Relaxed structures: amorphous SiO2/HfO2 with an oxide layer of 75% Cs and 25% B

Each slab has the added oxide between SiO2 below and HfO2 above. Learned potentials melted, quenched and relaxed it. DFT then relaxed only its middle, for up to 12 steps.

A slab (B2Cs6Hf24O102Si24), relaxed in r2SCAN:
158
Lattice="10.5 0 0 0 10.5 0 0 0 30" pbc="T T F"
O 5.676 0.878 5.122
O 5.989 3.707 5.254
O 4.788 8.552 5.338
O 7.83 5.786 5.529
O 5.156 6.067 5.884
Si 5.198 10.013 5.941
Si 5.959 2.256 6.004
Si 6.423 5.077 6.03
O -0.001 6.681 5.976
O 2.629 6.923 6.016
Si 4.192 7.309 6.244
O 2.158 2.069 6.398
O 1.403 4.589 6.393
Si 8.938 6.659 6.384
O 8.448 8.192 6.377
O 8.978 0.225 6.612
O 7.445 2.252 6.627
O 3.774 10.405 6.61
Si 1.363 6.176 6.716
O 10.113 2.678 6.92
O 6.44 9.789 6.962
O 4.737 2.256 7.104
Si 1.163 3.161 7.08
Si 3.377 1.341 7.194
Si 8.837 1.728 7.224
Si 8.029 9.513 7.17
O 6.666 4.734 7.624
O 4.245 7.67 7.841
O 8.926 6.031 7.894
O 1.363 6.406 8.344
O 6.693 7.176 8.465
O 1.645 3.34 8.635
Si 7.486 5.762 8.578
O 2.813 1.052 8.691
O 8.643 1.626 8.832
O 8.263 9.516 8.78
Si 5.213 7.354 9.082
Si 2.206 2.154 9.686
Si 8.239 0.302 9.799
Cs 6.257 3.045 9.755
O 4.965 5.971 9.921
Si 1.222 6.151 9.974
O 4.889 8.61 10.036
O 7.726 5.605 10.17
O 1.183 1.293 10.527
O 0.118 5.047 10.523
O 6.823 0.42 10.62
O 3.477 2.64 10.578
O 2.593 5.564 10.592
O 1.059 7.594 10.68
O 9.303 0.262 10.931
O 9.087 7.889 10.986
Si 4.017 5.783 11.26
Si 7.952 6.797 11.333
O 9.772 2.589 11.594
O 6.64 7.679 11.59
Si 5.202 8.367 11.608
Si 0.077 0.936 11.692
Si 0.066 3.978 11.793
Si 0.007 8.246 11.755
Si 4.095 2.844 12.082
O 1.607 3.515 12.143
O 4.466 4.455 12.108
O 4.177 7.173 12.132
O 0.475 9.75 12.122
Si 6.323 0.531 12.239
O 5.423 1.942 12.221
O 5.194 9.774 12.38
O 8.198 6.029 12.694
B 1.806 2.404 12.914
O 0.878 1.44 13.149
O 10.412 7.387 13.143
O 10.237 4.707 13.187
O 3.136 2.263 13.277
O 7.358 0.534 13.396
Si 9.521 6.087 13.703
Cs 2.547 9.492 14.396
O 9.097 6.08 15.186
Cs 9.101 2.784 15.253
O 1.906 6.598 15.579
Cs 8.384 8.805 15.574
Cs 5.346 0.973 15.992
Cs 4.792 6.288 16
B 1.267 7.455 16.215
O 0.613 8.497 16.596
O 4.271 9.003 16.629
O 5.877 2.468 18.444
O 9.396 2.467 18.401
O 2.358 7.671 18.434
O 6.063 7.683 18.439
O 2.427 2.46 18.473
O 5.879 4.918 18.528
O 9.295 7.705 18.535
Hf 4.12 8.918 18.545
O 2.332 10.186 18.513
O 6.038 10.218 18.527
O 9.333 10.18 18.494
O 2.425 4.911 18.569
O 9.398 4.899 18.581
Hf 0.638 8.864 18.784
Hf 4.133 3.638 18.994
Hf 0.665 3.653 18.951
Hf 7.653 3.654 18.961
Hf 7.644 8.866 19.038
Hf 2.409 1.004 20.012
Hf 5.88 1.032 20.037
Hf 9.411 1.037 19.993
Hf 5.891 6.347 20.019
Hf 9.396 6.322 20.043
Hf 2.423 6.357 20.008
O 4.176 7.425 20.129
O 0.64 2.194 20.289
O 7.659 2.193 20.29
O 0.642 7.439 20.252
O 4.151 2.209 20.352
O 4.164 10.208 20.411
O 0.649 4.918 20.506
O 4.164 4.927 20.526
O 7.639 4.914 20.503
O 7.637 7.439 20.451
O 0.617 10.173 20.455
O 7.663 10.202 20.552
O 2.399 0.831 22.175
O 5.899 0.835 22.176
O 9.392 0.836 22.176
O 2.4 6.081 22.174
O 5.898 6.084 22.174
O 9.391 6.085 22.175
O 2.404 3.555 22.366
O 5.904 3.557 22.372
O 9.403 3.559 22.372
O 2.405 8.806 22.367
O 5.905 8.808 22.372
O 9.402 8.81 22.372
Hf 0.654 4.671 22.658
Hf 4.154 4.673 22.659
Hf 7.652 4.675 22.661
Hf 0.654 9.921 22.659
Hf 4.155 9.922 22.66
Hf 7.653 9.925 22.663
Hf 2.404 2.086 23.759
Hf 5.904 2.087 23.761
Hf 9.403 2.089 23.761
Hf 2.404 7.335 23.757
Hf 5.904 7.335 23.76
Hf 9.403 7.338 23.76
O 0.65 0.792 24.128
O 4.154 0.792 24.131
O 7.649 0.796 24.136
O 0.65 6.042 24.127
O 4.153 6.041 24.13
O 7.649 6.045 24.133
O 0.656 3.233 24.185
O 4.152 3.234 24.186
O 7.655 3.237 24.187
O 0.656 8.483 24.184
O 4.153 8.483 24.186
O 7.655 8.486 24.188

A slab (B2Cs6Hf24O102Si24), relaxed in r2SCAN:
158
Lattice="10.5 0 0 0 10.5 0 0 0 30" pbc="T T F"
O 1.223 1.496 5.323
O 0.797 4.043 5.316
O 8.543 4.627 5.292
O 10.306 6.548 5.314
O 3.434 2.932 5.607
O 5.775 4.204 5.553
O 0.224 9.252 5.651
Si 10.056 5 5.796
Si 1.808 2.898 5.932
Si 1.114 0.074 6.104
Si 7.151 4.893 6.116
O 6.842 6.506 6.148
O 2.092 7.518 6.144
Si 0.482 7.724 6.196
O 2.669 10.062 6.157
Si 4.738 3.371 6.51
O 4.549 8.046 6.454
Si 3.081 8.616 6.792
Si 5.918 7.465 7.085
O 5.706 2.26 7.28
O 10.038 4.964 7.427
O 0.391 0.531 7.472
O 1.788 3.089 7.569
O 7.397 4.171 7.562
O 6.677 8.809 7.566
O 8.363 1.619 7.657
O 4.088 4.281 7.706
O 0.072 7.45 7.771
Si 7.131 2.637 8.047
Si 9.507 0.617 8.28
Si 2.647 4.184 8.441
O 1.87 5.605 8.431
O 5.611 6.534 8.377
O 2.691 8.867 8.357
O 8.942 9.605 8.384
Si 0.286 5.98 8.452
Si 7.537 9.067 8.912
O 6.726 10.353 9.593
O 4.529 1.636 9.709
O 7.003 2.894 9.661
O 9.857 1.098 9.778
O 10.172 5.811 9.934
Si 5.882 6.808 9.909
O 7.246 7.809 9.942
O 2.94 3.739 9.957
Si 3.227 8.531 9.953
Si 5.364 0.36 10.332
O 4.433 7.372 10.349
O 1.905 1.373 10.435
O 4.188 9.781 10.376
Si 3.253 2.245 10.518
O 6.191 5.407 10.626
O 0.274 3.351 10.785
Si 0.354 1.702 10.94
Si 6.945 3.979 10.883
O 2.037 8.262 10.925
Si 9.991 4.7 11.13
O 8.436 4.376 11.34
Cs 9.86 8.76 11.654
O 5.77 0.766 11.846
O 3.71 2.411 12.069
O 6.177 3.335 12.133
O 0.065 1.106 12.36
O 0.089 5.389 12.477
Cs 3.285 5.624 12.518
Si 5.237 2.102 12.677
Cs 2.632 10.142 13.295
O 8.605 6.613 13.694
Si 10.098 5.943 13.941
O 5.218 1.882 14.204
O 5.914 6.719 14.361
O 0.701 7.012 14.447
Cs 8.196 1.493 14.6
Si 7.435 6.357 14.829
O 9.893 4.689 14.963
O 3.733 7.322 15.108
B 5.076 7.525 15.16
O 7.547 4.809 15.281
B 8.797 4.49 15.842
O 5.639 8.516 15.914
Hf 1.944 7.224 16.067
O 7.861 7.244 16.098
Cs 1.183 2.512 16.417
O 7.984 9.901 16.527
Si 7.127 8.579 16.695
Cs 4.855 0.775 16.765
O 1.499 5.527 16.81
O 8.926 3.989 17.05
O 1.718 8.904 16.994
O 6.889 8.516 18.279
O 2.641 0.823 18.474
O 10.02 0.795 18.539
O 6.811 0.858 18.63
O 6.374 3.548 18.566
O 3.252 6.297 18.628
O 9.943 8.74 18.615
O 3.051 3.655 18.729
O 9.977 5.925 18.721
O 6.493 6.004 18.689
Hf 1.152 9.977 18.693
Hf 1.442 5.083 18.813
Hf 8.14 4.789 18.873
Hf 8.287 10.044 18.881
Hf 4.791 4.719 19.132
O 0.579 3.389 19.35
Hf 3.156 1.933 20.1
Hf 6.512 2.094 20.107
O 8.359 3.269 20.128
Hf 9.953 7.391 20.129
Hf 6.511 7.481 20.129
O 4.823 8.545 20.081
O 1.535 8.601 20.067
Hf 10.009 2.006 20.205
Hf 3.22 7.497 20.258
O 8.215 8.595 20.412
O 4.788 3.306 20.507
O 8.337 0.752 20.645
O 1.28 0.898 20.638
O 4.756 0.852 20.585
O 8.279 6.043 20.6
O 1.343 6.063 20.599
O 4.824 6.029 20.696
O 3.051 1.956 22.284
O 6.556 1.956 22.284
O 10.044 1.96 22.289
O 3.06 7.211 22.289
O 6.555 7.209 22.293
O 10.054 7.212 22.298
O 3.055 4.683 22.475
O 6.554 4.682 22.484
O 10.052 4.686 22.487
O 3.051 9.931 22.483
O 6.554 9.928 22.485
O 10.05 9.931 22.49
Hf 1.301 0.548 22.772
Hf 4.803 0.545 22.766
Hf 8.3 0.549 22.773
Hf 1.305 5.802 22.773
Hf 4.805 5.8 22.772
Hf 8.302 5.801 22.779
Hf 3.053 3.213 23.866
Hf 6.551 3.209 23.87
Hf 10.051 3.213 23.873
Hf 3.053 8.462 23.876
Hf 6.552 8.461 23.88
Hf 10.052 8.464 23.883
O 1.3 1.921 24.24
O 4.803 1.917 24.235
O 8.298 1.918 24.247
O 1.311 7.17 24.248
O 4.804 7.167 24.249
O 1.306 4.362 24.295
O 4.8 4.359 24.296
O 8.3 4.36 24.303
O 8.302 7.169 24.255
O 1.302 9.613 24.303
O 4.802 9.611 24.299
O 8.3 9.612 24.308

A slab (B2Cs6Hf24O102Si24), relaxed in r2SCAN:
158
Lattice="10.5 0 0 0 10.5 0 0 0 30" pbc="T T F"
O 5.078 5.465 5.241
O 4.267 8.167 5.187
O 4.216 2.88 5.316
O 3.462 0.288 5.43
O 9.48 2.924 5.627
O 1.594 2.156 5.71
O 6.843 3.628 5.68
O 1.657 8.867 5.826
Si 5.261 3.991 5.941
Si 5.203 6.975 5.866
Si 3.259 9.254 5.938
Si 3.172 1.799 5.987
O 6.788 7.422 5.969
O 10.28 0.239 6.063
O 8.656 5.58 6.15
O 9.494 8.159 6.199
Si 0.085 1.847 6.259
Si 8.335 3.964 6.254
Si 0.212 9.227 6.55
Si 8.275 7.118 6.63
O 4.516 6.729 7.306
O 3.715 9.208 7.508
O 3.427 1.845 7.597
O 4.916 3.97 7.553
O 8.313 3.641 7.835
O 0.013 2.103 7.86
O 0.502 9.185 8.168
O 8.092 7.309 8.251
Si 3.869 7.798 8.306
Si 4.4 2.756 8.526
Si 9.313 2.744 8.728
O 2.362 7.375 8.734
O 5.733 1.923 8.921
Si 1.04 8.121 9.261
O 8.38 1.597 9.413
O 10.373 7.018 9.514
O 4.782 7.78 9.632
O 9.998 3.821 9.734
Si 8.789 7.287 9.695
O 3.572 3.115 9.887
Si 6.894 1.89 10.058
O 3.275 0.535 10.574
O 8.091 6.129 10.597
O 8.596 8.67 10.57
O 1.343 8.892 10.641
O 7.133 3.369 10.766
Si 2.84 2.083 10.939
O 1.256 2.494 11.058
O 6.524 0.897 11.243
Si 0.239 3.759 11.158
Si 4.495 7.522 11.203
O 3.35 6.404 11.475
O 1.021 5.085 11.636
O 5.865 6.911 11.892
O 4.159 8.929 11.869
Si 7.368 6.354 12.025
Si 3.691 0.066 12.147
O 9.492 3.426 12.215
Si 7.848 3.48 12.212
Si 1.238 8.912 12.247
Si 8.691 8.914 12.183
O 3.323 1.914 12.471
Si 2.142 5.959 12.513
O 10.197 9.299 12.661
O 7.41 4.943 12.849
O 7.723 9.989 12.823
O 1.426 7.426 12.869
O 8.256 7.456 12.859
O 2.227 10.046 12.881
Si 6.636 0.736 12.965
O 5.033 0.327 13.111
O 7.255 2.329 13.19
O 2.576 5.239 13.837
Cs 0.901 1.857 14.308
Cs 4.502 3.29 14.57
Cs 5.247 8.316 14.641
O 6.714 0.55 14.774
Cs 10.13 7.481 15.427
O 9.034 0.84 15.527
B 7.749 0.432 15.631
Cs 7.867 3.873 16.113
O 7.136 7.193 16.776
O 0.682 9.931 16.755
O 7.5 10.382 16.925
O 3.926 9.955 16.959
Hf 9.63 0.485 17.548
O 10.119 2.368 17.532
O 5.257 2.056 17.574
Cs 4.303 6.316 17.643
Hf 5.595 0.077 17.777
B 7.212 7.782 17.937
Hf 2.208 9.873 18.038
O 6.249 8.607 18.611
O 8.244 7.567 18.883
O 2.893 8.278 18.932
O 2.917 1.066 18.995
O 3.201 4.158 19.038
O 0.411 4.705 19.021
O 8.4 1.278 19.102
O 8.301 4.603 19.146
O 0.394 7.875 19.23
O 0.526 0.247 19.26
Hf 4.275 2.545 19.278
Hf 9.624 3.037 19.369
Hf 9.814 6.305 19.615
O 5.522 0.5 19.732
O 5.909 6.268 20.346
O 5.903 3.026 20.368
Hf 7.027 7.928 20.541
Hf 1.882 4.513 20.568
Hf 1.897 7.82 20.62
Hf 1.73 1.044 20.672
Hf 7.167 1.137 20.658
O 0.582 2.769 20.695
Hf 6.982 4.659 20.697
O 3.09 2.662 21.134
O 0.572 6.15 21.11
O 3.054 6.214 21.091
O 7.877 9.761 21.102
O 8.335 2.852 21.159
O 8.342 6.393 21.153
O 2.573 9.742 21.178
O 1.795 1.022 22.787
O 7.045 1.019 22.788
O 1.795 4.52 22.789
O 7.042 4.522 22.789
O 1.795 8.021 22.786
O 7.045 8.017 22.787
O 4.323 1.022 22.988
O 9.575 1.018 22.987
O 4.323 4.524 22.987
O 9.573 4.516 22.988
O 4.324 8.022 22.985
O 9.573 8.019 22.985
Hf 3.212 2.772 23.272
Hf 8.462 2.767 23.273
Hf 3.211 6.273 23.272
Hf 8.462 6.268 23.272
Hf 3.212 9.771 23.272
Hf 8.463 9.77 23.272
Hf 0.551 1.017 24.375
Hf 5.798 1.02 24.375
Hf 0.549 4.516 24.375
Hf 5.797 4.521 24.376
Hf 0.548 8.017 24.373
Hf 5.8 8.02 24.374
O 1.846 2.769 24.745
O 7.093 2.769 24.744
O 1.846 6.271 24.746
O 7.097 6.272 24.746
O 1.846 9.769 24.745
O 7.095 9.772 24.744
O 4.652 2.773 24.8
O 9.905 2.767 24.8
O 4.655 6.274 24.799
O 9.906 6.268 24.797
O 4.654 9.77 24.799
O 9.905 9.768 24.799

A slab (B2Cs6Hf24O102Si24), relaxed in r2SCAN:
158
Lattice="10.5 0 0 0 10.5 0 0 0 30" pbc="T T F"
O 6.141 0.869 5.162
O 5.346 5.989 5.34
O 4.824 8.987 5.283
O 8.602 1.873 5.449
O 6.362 3.542 5.389
O 3.577 0.885 5.783
Si 7.016 2.098 5.789
Si 4.957 0.007 5.89
O 0.947 1.643 5.923
O 10.083 3.88 5.912
O 1.465 5.712 6.017
O 9.335 6.486 5.973
Si 5.143 7.518 5.95
Si 9.977 2.309 6.258
Si 5.979 4.816 6.319
O 6.708 7.78 6.431
Si 10.425 5.354 6.468
Si 2.174 0.802 6.603
O 1.809 9.721 6.575
Si 7.979 6.825 6.849
O 3.753 7.246 6.813
O 7.331 5.355 7.038
Si 2.366 6.455 7.167
O 6.782 2.084 7.402
O 5.356 10.391 7.488
O 5.014 4.557 7.599
O 1.222 7.476 7.713
O 9.706 1.882 7.804
Si 1.21 9.049 7.922
O 10.347 5.186 8.084
O 2.41 1.189 8.199
O 8.545 7.534 8.168
O 10.334 9.829 8.198
Si 6.513 0.741 8.259
O 2.702 5.34 8.294
O 7.905 10.429 8.277
Si 9.359 0.531 8.639
Si 4.13 4.897 8.915
O 2.193 9.283 9.182
Si 2.491 0.312 9.592
Si 10.363 5.288 9.682
Si 8.431 7.393 9.748
O 6.177 1.167 9.761
O 4.081 3.558 9.828
O 4.537 6.106 9.963
O 8.886 5.87 10.142
O 9.359 0.942 10.207
O 0.263 3.837 10.3
O 6.968 7.841 10.271
O 3.869 0.253 10.381
O 0.931 6.31 10.367
O 9.469 8.445 10.425
O 1.385 0.777 10.662
Si 5.267 0.712 11.007
Si 10.458 0.904 11.393
Si 4.044 3.358 11.453
Si 4.336 6.265 11.594
Si 6.56 8.407 11.75
O 5.987 9.936 11.723
O 2.483 3.118 11.811
Si 0.922 3.547 11.771
O 4.956 2.067 11.872
Si 1.229 6.434 11.977
O 2.832 6.745 12.044
Si 9.57 8.621 12.031
O 4.569 4.736 12.153
O 5.407 7.34 12.212
O 0.055 2.259 12.3
O 10.088 10.135 12.354
O 0.817 4.957 12.589
O 0.196 7.57 12.556
O 8.014 8.398 12.581
Cs 2.493 9.341 14.602
Cs 7.823 0.526 14.809
O 5.271 10.147 14.905
Cs 9.303 5.629 15.001
O 1.361 6.82 15.248
O 8.05 3.106 15.974
B 5.173 10.221 16.261
Cs 5.775 7.196 16.782
O 3.902 10.33 16.842
Cs 3.92 2.696 16.905
B 7.415 3.595 16.932
O 6.292 10.17 17.08
Hf 1.561 6.658 17.154
O 3.06 5.434 17.538
O 10.418 5.51 17.537
O 2.006 8.556 17.735
O 6.666 4.196 17.756
Cs 9.977 10.08 17.786
Hf 3.18 9.908 18.724
O 7.867 8.508 18.855
O 1.765 0.884 19.038
O 4.871 8.77 19.001
O 7.954 0.991 19.067
Hf 6.55 10.035 19.226
O 4.793 0.847 19.252
O 4.953 6.247 19.356
O 1.406 6.451 19.369
Hf 10.247 5.059 19.504
O 8.295 5.814 19.451
Hf 3.139 5.191 19.554
O 4.534 3.735 19.761
Hf 6.471 4.945 19.803
O 9.685 3.192 19.879
O 1.637 3.864 19.943
Hf 1.289 1.978 20.624
Hf 8.289 7.629 20.617
O 10.06 8.659 20.555
O 2.909 8.846 20.588
Hf 8.373 1.929 20.733
Hf 4.964 2.057 20.807
O 6.823 3.313 20.797
Hf 4.81 7.729 20.782
Hf 1.236 7.745 20.899
O 6.558 8.769 20.972
O 6.571 0.849 21.279
O 10.134 1.011 21.297
O 3.095 1.369 21.326
O 10.163 6.162 21.264
O 3.155 6.291 21.292
O 6.545 6.253 21.317
O 1.348 2.199 22.941
O 4.842 2.202 22.939
O 8.35 2.199 22.938
O 1.347 7.449 22.936
O 8.35 7.449 22.933
O 4.842 7.451 22.936
O 1.352 4.921 23.132
O 4.849 4.925 23.131
O 8.352 4.923 23.125
O 1.351 10.173 23.131
O 4.85 10.176 23.13
O 8.351 10.174 23.132
Hf 3.099 0.793 23.424
Hf 6.601 0.791 23.422
Hf 10.102 0.791 23.423
Hf 3.1 6.042 23.422
Hf 6.602 6.041 23.417
Hf 10.102 6.04 23.419
Hf 1.351 3.456 24.525
Hf 4.85 3.459 24.522
Hf 8.352 3.457 24.518
Hf 1.35 8.704 24.521
Hf 4.849 8.708 24.52
Hf 8.351 8.703 24.519
O 3.099 2.166 24.895
O 6.599 2.167 24.89
O 10.101 2.164 24.894
O 6.603 4.607 24.946
O 10.099 4.606 24.948
O 3.098 7.415 24.892
O 6.6 7.415 24.885
O 10.1 7.412 24.888
O 3.101 9.857 24.95
O 6.6 9.855 24.949
O 3.103 4.608 24.952
O 10.101 9.854 24.95

A slab (B2Cs6Hf24O102Si24), relaxed in r2SCAN:
158
Lattice="10.5 0 0 0 10.5 0 0 0 30" pbc="T T F"
O 1.266 4.502 5.265
O 9.204 5.132 5.442
O 0.423 7.21 5.373
O 2.024 1.841 5.59
O 6.231 4.824 5.63
O 7.524 7.031 5.699
O 1.295 9.807 5.658
Si 0.225 5.643 5.829
O 9.134 9.117 5.813
O 6.347 9.361 5.78
O 3.734 3.728 5.974
Si 7.704 5.474 6.036
Si 2.143 3.384 6.094
Si 0.193 8.676 6.098
O 3.873 10.435 6.182
Si 2.305 0.413 6.324
Si 7.675 8.526 6.26
Si 4.957 4.532 6.658
Si 5.14 9.681 6.855
O 4.251 5.845 7.297
O 0.579 5.734 7.423
O 1.551 3.405 7.636
O 7.866 5.01 7.585
O 4.654 8.32 7.594
O 0.396 8.59 7.69
O 2.048 0.667 7.907
O 5.615 3.677 7.875
O 7.579 8.41 7.886
O 5.914 10.472 8.057
O 7.849 2.363 8.324
Si 7.139 3.821 8.404
Si 4.088 7.032 8.384
Si 1.022 4.642 8.548
O 2.556 7.418 8.734
Si 7.001 9.549 8.88
O 10.385 1.427 9.025
Si 1.189 8.236 9.038
Si 1.298 0.679 9.329
Si 8.797 1.471 9.324
O 8.291 10.446 9.256
O 10.192 4.622 9.518
O 2.187 4.854 9.704
O 4.93 6.69 9.709
O 0.154 7.264 9.843
O 1.162 9.627 9.789
O 7.074 4.265 9.956
O 6.288 9.163 10.262
Si 10.143 5.91 10.545
O 2.1 1.233 10.6
O 8.626 2.017 10.814
O 8.639 6.082 11.104
Si 7.446 4.975 11.341
Si 4.858 6.633 11.331
Si 2.19 5.044 11.352
O 4.277 0.135 11.498
Si 5.462 9.56 11.624
O 0.722 5.676 11.742
O 3.438 5.993 11.741
Si 2.671 0.304 11.909
O 6.12 5.744 11.879
O 4.929 8.075 12.047
Si 8.883 2.509 12.322
O 2.347 3.761 12.291
Cs 9.877 9.024 12.337
O 2.068 9.428 12.305
O 8.028 3.916 12.435
O 10.461 2.72 12.573
O 6.506 10.102 12.695
O 2.325 1.367 13.134
Si 1.466 2.738 13.229
O 8.37 1.358 13.286
Si 7.315 0.291 13.933
O 8.172 9.617 14.6
O 1.352 3.211 14.766
O 6.343 1.203 14.866
Cs 5.498 7.162 14.991
Cs 1.484 6.369 15.491
B 0.663 3.01 16.027
Cs 2.398 10.415 16.023
Cs 8.477 5.112 16.085
B 6.862 1.538 16.153
O 10.411 1.95 16.33
O 3.519 7.808 16.613
Hf 8.587 9.348 16.635
O 6.771 2.792 16.655
O 7.477 0.543 16.821
O 10.412 8.502 16.839
O 7.251 7.998 16.912
O 0.89 3.955 16.974
Cs 3.835 3.291 17.175
O 1.685 1.498 18.542
O 8.794 3.881 18.486
O 1.742 6.574 18.546
Hf 3.575 7.743 18.505
O 5.478 1.476 18.612
Hf 0.03 2.618 18.556
O 5.353 6.473 18.56
O 8.939 1.353 18.712
Hf 7.225 2.484 18.741
O 8.904 6.652 18.673
O 8.73 9.165 18.673
Hf 0.145 7.995 18.875
O 2.131 9.148 18.931
Hf 6.96 7.927 19.011
O 5.088 9.056 18.98
O 3.537 4.306 19.816
O 6.761 4.103 19.88
O 0.31 4.169 19.92
Hf 8.884 5.253 20.033
Hf 5.406 0.223 20.115
Hf 1.739 0.283 20.111
Hf 8.843 0.027 20.235
Hf 5.213 5.328 20.203
Hf 1.882 5.395 20.188
O 0.073 9.428 20.316
O 7.079 9.418 20.434
O 7.14 1.446 20.615
O 0.074 1.481 20.633
O 7.092 6.601 20.602
O 0.084 6.653 20.613
O 3.569 6.766 20.628
O 3.581 0.961 20.66
O 1.83 0.238 22.283
O 5.337 0.234 22.288
O 8.827 0.237 22.286
O 1.835 5.492 22.283
O 5.339 5.483 22.286
O 8.835 5.487 22.283
O 1.835 2.762 22.484
O 5.336 2.759 22.491
O 8.833 2.762 22.487
O 1.833 8.014 22.468
O 5.332 8.008 22.476
O 8.83 8.011 22.473
Hf 0.082 1.648 22.772
Hf 3.583 1.648 22.779
Hf 7.084 1.645 22.779
Hf 0.082 6.897 22.761
Hf 3.581 6.895 22.766
Hf 7.082 6.892 22.766
Hf 1.836 4.234 23.869
Hf 5.337 4.23 23.873
Hf 8.837 4.233 23.871
Hf 1.832 9.478 23.862
Hf 5.333 9.475 23.866
Hf 8.831 9.476 23.865
O 0.078 0.267 24.237
O 3.578 0.266 24.241
O 7.081 0.264 24.246
O 0.084 5.522 24.234
O 3.583 5.521 24.238
O 7.087 5.52 24.241
O 0.086 3.082 24.3
O 3.585 3.081 24.305
O 7.087 3.079 24.307
O 0.083 8.326 24.288
O 3.58 8.326 24.292
O 7.082 8.324 24.293

A slab (B2Cs6Hf24O102Si24), relaxed in r2SCAN:
158
Lattice="10.5 0 0 0 10.5 0 0 0 30" pbc="T T F"
O 4.432 2.27 5.149
O 1.666 3.479 5.266
O 6.175 0.134 5.435
O 9.395 3.806 5.494
O 7.003 2.709 5.567
O 8.606 9.774 5.818
Si 5.783 1.675 5.877
Si 3.135 2.977 5.883
O 7.207 5.324 6.109
O 6.801 7.912 6.091
O 0.163 8.031 6.141
Si 0.353 3.848 6.218
Si 7.929 3.869 6.22
Si 7.053 9.508 6.261
O 0.58 0.2 6.375
O 3.737 4.37 6.448
O 2.503 6.864 6.594
Si 10.016 9.482 6.558
O 0.433 5.36 6.834
O 2.725 1.775 6.888
Si 6.63 6.561 6.996
Si 0.928 6.899 7.047
Si 3.577 5.791 7.193
O 5.041 6.431 7.285
Si 1.262 1.297 7.378
O 0.365 2.667 7.364
O 5.627 1.62 7.511
O 8.175 3.65 7.807
O 6.676 9.743 7.834
O 9.646 9.429 8.126
O 7.392 6.573 8.441
Si 6.426 0.661 8.569
O 2.892 5.455 8.625
O 0.65 7.372 8.603
O 1.536 0.612 8.806
O 7.923 1.244 8.831
Si 8.22 2.796 9.176
Si 10.214 8.511 9.326
O 5.584 0.514 9.921
Si 8.069 6.559 9.922
O 9.652 2.921 9.957
Si 3.264 4.98 10.092
O 8.95 7.894 10.11
O 7.049 3.275 10.224
O 9.075 5.351 10.249
Si 1.645 0.027 10.284
O 4.87 5.169 10.275
O 2.778 3.468 10.374
O 0.484 9.411 10.439
O 3.059 9.767 10.457
O 4.794 7.811 10.652
Si 9.616 4.079 11.111
O 2.575 6.034 11.109
O 6.982 6.515 11.144
Si 5.383 6.382 11.21
O 1.618 1.259 11.344
Si 5.413 0.82 11.494
Si 3.953 8.916 11.481
Si 2.698 2.448 11.635
O 4.161 1.791 11.807
Si 7.029 3.132 11.888
O 0.463 4.491 11.864
O 6.742 1.488 12.123
O 5.015 9.914 12.229
O 8.591 3.543 12.254
Si 3.048 6.549 12.57
O 2.981 8.185 12.592
O 4.672 6.271 12.693
O 6.082 3.967 12.799
O 2.343 3.206 13.022
Si 1.195 4.381 13.346
O 2.123 5.771 13.618
Cs 7.76 5.776 14.251
O 0.262 4.18 14.559
Cs 4.869 2.083 14.909
Cs 2.83 4.79 16.639
Cs 9.604 3.771 17.045
Cs 9.6 8.585 16.969
Cs 3.064 8.867 17.015
O 1.467 1.229 17.72
O 3.959 1.289 17.66
O 0.977 6.502 17.689
O 4.998 6.543 17.711
O 7.499 6.522 17.681
B 2.71 1.628 18.097
B 6.256 6.885 18.088
O 2.724 2.382 19.31
O 6.268 7.623 19.339
O 6.354 2.312 19.506
O 9.663 2.284 19.533
O 2.792 5.066 19.542
O 2.828 7.597 19.516
O 9.68 7.567 19.525
O 9.694 10.294 19.545
O 9.716 5.043 19.576
Hf 1.001 6.406 19.604
O 6.303 10.328 19.551
O 6.247 5.126 19.72
O 2.766 10.368 19.686
Hf 0.891 1.056 19.836
Hf 4.616 1.095 19.812
Hf 4.437 6.334 19.876
Hf 8.068 6.322 19.88
Hf 7.993 1.138 20.04
Hf 2.717 3.741 21.071
Hf 6.246 3.699 21.096
Hf 9.782 3.718 21.102
Hf 2.754 8.933 21.088
Hf 9.761 8.906 21.083
Hf 6.249 8.956 21.081
O 1.033 2.525 21.23
O 4.463 2.557 21.199
O 1.006 7.842 21.213
O 4.569 7.796 21.305
O 7.941 7.792 21.308
O 8.001 2.554 21.441
O 1.011 5.043 21.506
O 8.047 5.066 21.548
O 0.939 10.334 21.522
O 4.581 10.346 21.513
O 4.444 5.065 21.553
O 7.991 10.324 21.568
O 2.752 3.924 23.211
O 6.251 3.927 23.209
O 9.76 3.926 23.211
O 2.753 9.174 23.21
O 6.254 9.178 23.21
O 9.761 9.174 23.211
O 2.752 1.203 23.406
O 6.249 1.205 23.403
O 9.75 1.203 23.408
O 2.749 6.452 23.41
O 6.249 6.454 23.406
O 9.746 6.452 23.409
Hf 1.001 0.089 23.694
Hf 4.5 0.091 23.694
Hf 7.999 0.093 23.695
Hf 0.998 5.339 23.697
Hf 4.498 5.342 23.695
Hf 7.997 5.341 23.697
Hf 2.752 2.676 24.795
Hf 6.25 2.677 24.794
Hf 9.753 2.676 24.795
Hf 2.75 7.927 24.796
Hf 6.249 7.927 24.795
Hf 9.75 7.926 24.796
O 1.001 1.53 25.218
O 4.502 1.53 25.22
O 7.998 1.531 25.219
O 1.002 3.971 25.17
O 4.5 3.972 25.168
O 8.001 3.97 25.165
O 0.997 6.78 25.22
O 4.5 6.782 25.221
O 7.995 6.78 25.223
O 1.002 9.22 25.168
O 4.499 9.222 25.166
O 8.002 9.221 25.165
